Relaxed structures from a DFT study of CH2CCHC adsorbed on Si-terminated PtSi(011) (axes b < a < c)

They can include metastable forms and reference structures, such as a clean host or a free molecule. Learned potentials proposed many of the starting structures, and made any amorphous part.

A slab (C4H3Pt48Si48), relaxed in rev-vdW-DF2 with the first 48 atoms held:
103
Lattice="13.2958 0 0 -5.9615 11.8844 0 0 0 25" pbc="T T F"
Si 6.135 1.099 6
Si 12.101 1.52 6
Si 1.321 4.07 6
Si 7.286 4.491 6
Si -3.494 7.041 6
Si 2.472 7.462 6
Si 4.988 10.012 6
Si -2.342 10.433 6
Pt 3.877 0.831 6.859
Pt 8.06 2.352 6.859
Pt -0.938 3.802 6.859
Pt 3.245 5.323 6.859
Pt 7.544 6.773 6.859
Pt -1.569 8.294 6.859
Pt 2.729 9.744 6.859
Pt 6.912 11.265 6.859
Pt 10.164 0.376 7.21
Pt 1.167 1.826 7.21
Pt 5.35 3.347 7.21
Pt 9.648 4.797 7.21
Pt 0.535 6.318 7.21
Pt 4.834 7.768 7.21
Pt -4.279 9.289 7.21
Pt 0.019 10.739 7.21
Si 7.906 0.108 8.069
Si 10.422 2.658 8.069
Si 3.091 3.079 8.069
Si 5.607 5.629 8.069
Si -1.723 6.051 8.069
Si 0.793 8.601 8.069
Si 6.758 9.022 8.069
Si -4.021 11.572 8.069
Si 4.608 0.151 9.099
Si 7.124 2.701 9.099
Si -0.206 3.122 9.099
Si 2.31 5.672 9.099
Si 8.275 6.093 9.099
Si -2.505 8.643 9.099
Si 3.461 9.065 9.099
Si 5.977 11.615 9.099
Pt 0.567 0.984 9.958
Pt 4.866 2.433 9.958
Pt 9.049 3.955 9.958
Pt 0.051 5.405 9.958
Pt 4.234 6.926 9.958
Pt 8.533 8.376 9.958
Pt -0.58 9.897 9.958
Pt 3.719 11.347 9.958
Pt 6.949 0.47 10.261
Pt 11.174 1.968 10.265
Pt 2.138 3.443 10.261
Pt 6.364 4.942 10.254
Pt -2.677 6.414 10.269
Pt 1.546 7.91 10.258
Pt 5.8 9.381 10.276
Pt -3.269 10.876 10.26
Si 2.849 1.288 11.097
Si 8.94 1.64 11.122
Si -1.968 4.271 11.118
Si 4.11 4.638 11.102
Si 6.53 7.243 11.112
Si -0.682 7.578 11.119
Si 1.694 10.213 11.121
Si 7.794 10.55 11.125
Si -0.445 1.196 12.287
Si 5.535 1.633 12.307
Si 8.041 4.196 12.278
Si 0.724 4.606 12.294
Si 3.225 7.159 12.279
Si 9.204 7.589 12.285
Si -1.569 10.126 12.286
Si 4.377 10.56 12.286
Pt 10.531 0.982 13.043
Pt 1.526 2.395 13.047
Pt 5.705 3.944 12.966
Pt 10.022 5.393 13.045
Pt 0.907 6.916 13.035
Pt -3.891 9.894 13.03
Pt 5.189 8.365 13.088
Pt 0.394 11.34 13.059
Pt 3.564 0.425 13.199
Pt 7.838 1.904 13.209
Pt -1.231 3.387 13.191
Pt 3.006 4.857 13.246
Pt 7.264 6.391 13.213
Pt -1.789 7.83 13.2
Pt 2.427 9.343 13.204
Pt 6.673 10.788 13.203
Si 3.769 2.71 14.1
Si 5.024 6.183 14.117
Si 1.279 0.15 14.161
Si 9.784 3.148 14.164
Si -0.999 5.675 14.164
Si 7.519 8.676 14.181
Si 0.149 9.07 14.168
Si 2.671 11.634 14.165
C 3.906 5.316 15.233
C 3.787 2.983 15.975
C 4.035 4.399 16.219
H 3.619 0.966 16.635
C 3.691 2.021 16.912
H 4.524 4.684 17.161
H 3.667 2.257 17.979

A slab (C4H3Pt48Si48), relaxed in rev-vdW-DF2 with the first 48 atoms held:
103
Lattice="13.2958 0 0 -5.9615 11.8844 0 0 0 25" pbc="T T F"
Si 6.135 1.099 6
Si 12.101 1.52 6
Si 1.321 4.07 6
Si 7.286 4.491 6
Si -3.494 7.041 6
Si 2.472 7.462 6
Si 4.988 10.012 6
Si -2.342 10.433 6
Pt 3.877 0.831 6.859
Pt 8.06 2.352 6.859
Pt -0.938 3.802 6.859
Pt 3.245 5.323 6.859
Pt 7.544 6.773 6.859
Pt -1.569 8.294 6.859
Pt 2.729 9.744 6.859
Pt 6.912 11.265 6.859
Pt 10.164 0.376 7.21
Pt 1.167 1.826 7.21
Pt 5.35 3.347 7.21
Pt 9.648 4.797 7.21
Pt 0.535 6.318 7.21
Pt 4.834 7.768 7.21
Pt -4.279 9.289 7.21
Pt 0.019 10.739 7.21
Si 7.906 0.108 8.069
Si 10.422 2.658 8.069
Si 3.091 3.079 8.069
Si 5.607 5.629 8.069
Si -1.723 6.051 8.069
Si 0.793 8.601 8.069
Si 6.758 9.022 8.069
Si -4.021 11.572 8.069
Si 4.608 0.151 9.099
Si 7.124 2.701 9.099
Si -0.206 3.122 9.099
Si 2.31 5.672 9.099
Si 8.275 6.093 9.099
Si -2.505 8.643 9.099
Si 3.461 9.065 9.099
Si 5.977 11.615 9.099
Pt 0.567 0.984 9.958
Pt 4.866 2.433 9.958
Pt 9.049 3.955 9.958
Pt 0.051 5.405 9.958
Pt 4.234 6.926 9.958
Pt 8.533 8.376 9.958
Pt -0.58 9.897 9.958
Pt 3.719 11.347 9.958
Pt 6.355 4.944 10.246
Pt 6.953 0.471 10.264
Pt 11.175 1.969 10.266
Pt 2.128 3.435 10.252
Pt -2.679 6.413 10.265
Pt 1.543 7.906 10.259
Pt 5.807 9.385 10.262
Pt -3.267 10.879 10.259
Si 2.845 1.297 11.122
Si 8.943 1.642 11.118
Si -1.977 4.272 11.124
Si 4.096 4.624 11.108
Si 6.547 7.234 11.105
Si -0.688 7.579 11.121
Si 1.698 10.211 11.122
Si 7.791 10.567 11.11
Si -0.43 1.222 12.288
Si 5.521 1.619 12.287
Si 8.035 4.2 12.287
Si 0.71 4.617 12.294
Si 3.206 7.176 12.286
Si 9.191 7.568 12.294
Si -1.573 10.129 12.283
Si 4.39 10.55 12.288
Pt 10.543 0.97 13.041
Pt 1.538 2.434 13.035
Pt 5.69 3.948 12.967
Pt 5.194 8.352 12.994
Pt -3.906 9.887 13.03
Pt 0.399 11.335 13.049
Pt 10.013 5.392 13.053
Pt 0.9 6.923 13.054
Pt 3.57 0.408 13.201
Pt 7.825 1.897 13.191
Pt -1.247 3.392 13.199
Pt 3.01 4.872 13.247
Pt -1.796 7.838 13.202
Pt 2.424 9.349 13.211
Pt 6.702 10.816 13.209
Pt 7.23 6.397 13.253
Si 3.821 2.702 14.142
Si 4.928 6.072 14.131
Si 7.525 8.685 14.119
Si 1.296 0.178 14.157
Si 9.761 3.129 14.155
Si -1.012 5.682 14.168
Si 0.141 9.085 14.173
Si 2.675 11.64 14.162
C 6.197 6.46 15.331
C 7.721 8.255 15.958
C 6.68 7.279 16.281
H -4.049 9.642 16.486
C 8.566 8.853 16.816
H 6.172 7.355 17.252
H 8.617 8.562 17.869

A slab (C4H3Pt48Si48), relaxed in rev-vdW-DF2 with the first 48 atoms held:
103
Lattice="13.2958 0 0 -5.9615 11.8844 0 0 0 25" pbc="T T F"
Si 6.135 1.099 6
Si 12.101 1.52 6
Si 1.321 4.07 6
Si 7.286 4.491 6
Si -3.494 7.041 6
Si 2.472 7.462 6
Si 4.988 10.012 6
Si -2.342 10.433 6
Pt 3.877 0.831 6.859
Pt 8.06 2.352 6.859
Pt -0.938 3.802 6.859
Pt 3.245 5.323 6.859
Pt 7.544 6.773 6.859
Pt -1.569 8.294 6.859
Pt 2.729 9.744 6.859
Pt 6.912 11.265 6.859
Pt 10.164 0.376 7.21
Pt 1.167 1.826 7.21
Pt 5.35 3.347 7.21
Pt 9.648 4.797 7.21
Pt 0.535 6.318 7.21
Pt 4.834 7.768 7.21
Pt -4.279 9.289 7.21
Pt 0.019 10.739 7.21
Si 7.906 0.108 8.069
Si 10.422 2.658 8.069
Si 3.091 3.079 8.069
Si 5.607 5.629 8.069
Si -1.723 6.051 8.069
Si 0.793 8.601 8.069
Si 6.758 9.022 8.069
Si -4.021 11.572 8.069
Si 4.608 0.151 9.099
Si 7.124 2.701 9.099
Si -0.206 3.122 9.099
Si 2.31 5.672 9.099
Si 8.275 6.093 9.099
Si -2.505 8.643 9.099
Si 3.461 9.065 9.099
Si 5.977 11.615 9.099
Pt 0.567 0.984 9.958
Pt 4.866 2.433 9.958
Pt 9.049 3.955 9.958
Pt 0.051 5.405 9.958
Pt 4.234 6.926 9.958
Pt 8.533 8.376 9.958
Pt -0.58 9.897 9.958
Pt 3.719 11.347 9.958
Pt 6.957 0.47 10.247
Pt 11.173 1.97 10.262
Pt 2.137 3.443 10.267
Pt 6.359 4.937 10.264
Pt -2.681 6.414 10.259
Pt 1.543 7.899 10.252
Pt 5.801 9.38 10.26
Pt -3.271 10.882 10.264
Si 2.846 1.302 11.118
Si 8.919 1.669 11.105
Si -1.956 4.273 11.111
Si 4.132 4.604 11.124
Si 6.509 7.24 11.121
Si -0.69 7.58 11.122
Si 1.723 10.191 11.107
Si 7.792 10.553 11.122
Si -0.446 1.226 12.287
Si 5.54 1.636 12.287
Si 8.033 4.179 12.295
Si 0.712 4.619 12.288
Si 3.236 7.16 12.294
Si 9.187 7.591 12.283
Si -1.603 10.116 12.287
Si 4.404 10.54 12.285
Pt 10.526 0.96 12.994
Pt 1.528 2.431 13.042
Pt 10.016 5.397 13.031
Pt 0.914 6.922 13.034
Pt -3.917 9.895 13.049
Pt 0.403 11.312 12.965
Pt 5.72 3.939 13.053
Pt 5.212 8.364 13.054
Pt 3.575 0.417 13.19
Pt -1.244 3.412 13.209
Pt 3.018 4.862 13.2
Pt 7.238 6.365 13.202
Pt -1.809 7.829 13.201
Pt 2.432 9.33 13.245
Pt 6.696 10.815 13.211
Pt 7.865 1.9 13.254
Si 9.777 3.191 14.119
Si 0.129 9.083 14.14
Si 2.644 11.582 14.13
Si 1.298 0.182 14.163
Si 3.808 2.699 14.156
Si -0.994 5.694 14.158
Si 4.961 6.098 14.168
Si 7.484 8.655 14.172
C 8.39 1.002 15.333
C 9.303 3.173 15.957
C 8.902 1.804 16.283
H 9.838 5.163 16.476
C 9.444 4.202 16.811
H 9.199 1.385 17.255
H 9.152 4.122 17.862

A slab (C4H3Pt48Si48), relaxed in rev-vdW-DF2 with the first 48 atoms held:
103
Lattice="13.2958 0 0 -5.9615 11.8844 0 0 0 25" pbc="T T F"
Si 6.135 1.099 6
Si 12.101 1.52 6
Si 1.321 4.07 6
Si 7.286 4.491 6
Si -3.494 7.041 6
Si 2.472 7.462 6
Si 4.988 10.012 6
Si -2.342 10.433 6
Pt 3.877 0.831 6.859
Pt 8.06 2.352 6.859
Pt -0.938 3.802 6.859
Pt 3.245 5.323 6.859
Pt 7.544 6.773 6.859
Pt -1.569 8.294 6.859
Pt 2.729 9.744 6.859
Pt 6.912 11.265 6.859
Pt 10.164 0.376 7.21
Pt 1.167 1.826 7.21
Pt 5.35 3.347 7.21
Pt 9.648 4.797 7.21
Pt 0.535 6.318 7.21
Pt 4.834 7.768 7.21
Pt -4.279 9.289 7.21
Pt 0.019 10.739 7.21
Si 7.906 0.108 8.069
Si 10.422 2.658 8.069
Si 3.091 3.079 8.069
Si 5.607 5.629 8.069
Si -1.723 6.051 8.069
Si 0.793 8.601 8.069
Si 6.758 9.022 8.069
Si -4.021 11.572 8.069
Si 4.608 0.151 9.099
Si 7.124 2.701 9.099
Si -0.206 3.122 9.099
Si 2.31 5.672 9.099
Si 8.275 6.093 9.099
Si -2.505 8.643 9.099
Si 3.461 9.065 9.099
Si 5.977 11.615 9.099
Pt 0.567 0.984 9.958
Pt 4.866 2.433 9.958
Pt 9.049 3.955 9.958
Pt 0.051 5.405 9.958
Pt 4.234 6.926 9.958
Pt 8.533 8.376 9.958
Pt -0.58 9.897 9.958
Pt 3.719 11.347 9.958
Pt 6.949 0.471 10.257
Pt 11.173 1.951 10.264
Pt 2.142 3.444 10.26
Pt 6.361 4.938 10.258
Pt -2.702 6.404 10.335
Pt 1.549 7.907 10.272
Pt 5.807 9.39 10.269
Pt -3.269 10.886 10.265
Si -1.939 4.261 11.041
Si 2.842 1.303 11.119
Si 8.937 1.63 11.107
Si 4.133 4.612 11.124
Si 6.51 7.243 11.118
Si -0.69 7.602 11.105
Si 1.704 10.218 11.118
Si 7.796 10.552 11.125
Si -0.424 1.21 12.275
Si 5.521 1.669 12.281
Si 8.063 4.217 12.286
Si 0.739 4.617 12.288
Si 3.248 7.17 12.289
Si 9.218 7.594 12.283
Si -1.564 10.183 12.28
Si 4.384 10.558 12.295
Pt 1.552 2.433 13.048
Pt 5.229 8.378 13.044
Pt -3.899 9.906 13.033
Pt 0.412 11.384 13.034
Pt 10.53 0.96 13.09
Pt -1.223 3.392 13.092
Pt 5.735 3.965 13.058
Pt 0.904 6.927 13.06
Pt 3.578 0.441 13.203
Pt 7.835 1.913 13.211
Pt 3.034 4.881 13.21
Pt 10.076 5.448 13.171
Pt 7.267 6.379 13.191
Pt -1.775 7.924 13.188
Pt 2.428 9.33 13.192
Pt 6.695 10.826 13.215
Si 9.761 3.064 14.087
Si -0.97 5.762 14.083
Si 1.302 0.179 14.172
Si 3.817 2.725 14.174
Si 4.982 6.127 14.165
Si 7.501 8.671 14.166
Si 0.158 9.128 14.173
Si 2.654 11.602 14.175
C 10.007 4.509 15.145
C -1.245 5.608 15.947
C 10.852 4.81 16.16
H 0.538 6.533 16.654
C -0.408 6.049 16.907
H 10.747 4.273 17.113
H -0.647 5.949 17.969

A slab (C4H3Pt48Si48), relaxed in rev-vdW-DF2 with the first 48 atoms held:
103
Lattice="13.2958 0 0 -5.9615 11.8844 0 0 0 25" pbc="T T F"
Si 6.135 1.099 6
Si 12.101 1.52 6
Si 1.321 4.07 6
Si 7.286 4.491 6
Si -3.494 7.041 6
Si 2.472 7.462 6
Si 4.988 10.012 6
Si -2.342 10.433 6
Pt 3.877 0.831 6.859
Pt 8.06 2.352 6.859
Pt -0.938 3.802 6.859
Pt 3.245 5.323 6.859
Pt 7.544 6.773 6.859
Pt -1.569 8.294 6.859
Pt 2.729 9.744 6.859
Pt 6.912 11.265 6.859
Pt 10.164 0.376 7.21
Pt 1.167 1.826 7.21
Pt 5.35 3.347 7.21
Pt 9.648 4.797 7.21
Pt 0.535 6.318 7.21
Pt 4.834 7.768 7.21
Pt -4.279 9.289 7.21
Pt 0.019 10.739 7.21
Si 7.906 0.108 8.069
Si 10.422 2.658 8.069
Si 3.091 3.079 8.069
Si 5.607 5.629 8.069
Si -1.723 6.051 8.069
Si 0.793 8.601 8.069
Si 6.758 9.022 8.069
Si -4.021 11.572 8.069
Si 4.608 0.151 9.099
Si 7.124 2.701 9.099
Si -0.206 3.122 9.099
Si 2.31 5.672 9.099
Si 8.275 6.093 9.099
Si -2.505 8.643 9.099
Si 3.461 9.065 9.099
Si 5.977 11.615 9.099
Pt 0.567 0.984 9.958
Pt 4.866 2.433 9.958
Pt 9.049 3.955 9.958
Pt 0.051 5.405 9.958
Pt 4.234 6.926 9.958
Pt 8.533 8.376 9.958
Pt -0.58 9.897 9.958
Pt 3.719 11.347 9.958
Pt -3.273 10.886 10.246
Pt 6.95 0.47 10.265
Pt 11.171 1.964 10.259
Pt 2.14 3.442 10.262
Pt 6.362 4.937 10.259
Pt -2.676 6.413 10.264
Pt 1.546 7.911 10.267
Pt 5.795 9.377 10.252
Si 2.88 1.292 11.104
Si 8.941 1.637 11.122
Si -1.969 4.269 11.122
Si 4.123 4.624 11.111
Si 6.512 7.239 11.122
Si -0.686 7.585 11.118
Si 1.69 10.214 11.124
Si 7.763 10.566 11.107
Si -0.461 1.234 12.286
Si 5.523 1.626 12.294
Si 8.055 4.187 12.283
Si 0.723 4.608 12.288
Si 3.237 7.164 12.288
Si 9.188 7.561 12.287
Si -1.594 10.143 12.287
Si 4.376 10.559 12.294
Pt 1.527 2.411 12.995
Pt 5.722 3.945 13.03
Pt 10.027 5.392 13.049
Pt 0.915 6.913 13.042
Pt 5.205 8.377 13.035
Pt -3.938 9.89 12.966
Pt 10.528 0.981 13.054
Pt 0.384 11.335 13.053
Pt 7.832 1.896 13.202
Pt -1.243 3.407 13.211
Pt 3.035 4.875 13.209
Pt 7.237 6.35 13.201
Pt -1.804 7.839 13.191
Pt 2.42 9.334 13.199
Pt 6.677 10.814 13.246
Pt 3.562 0.454 13.252
Si 1.261 0.13 14.132
Si 3.857 2.743 14.118
Si 7.488 8.644 14.141
Si 9.769 3.142 14.173
Si -0.992 5.698 14.163
Si 4.963 6.121 14.157
Si 0.132 9.071 14.156
Si 2.654 11.625 14.169
C 2.53 0.515 15.331
C 4.056 2.31 15.956
C 3.015 1.334 16.28
H 5.58 3.699 16.482
C 4.901 2.909 16.813
H 2.509 1.41 17.253
H 4.954 2.617 17.866
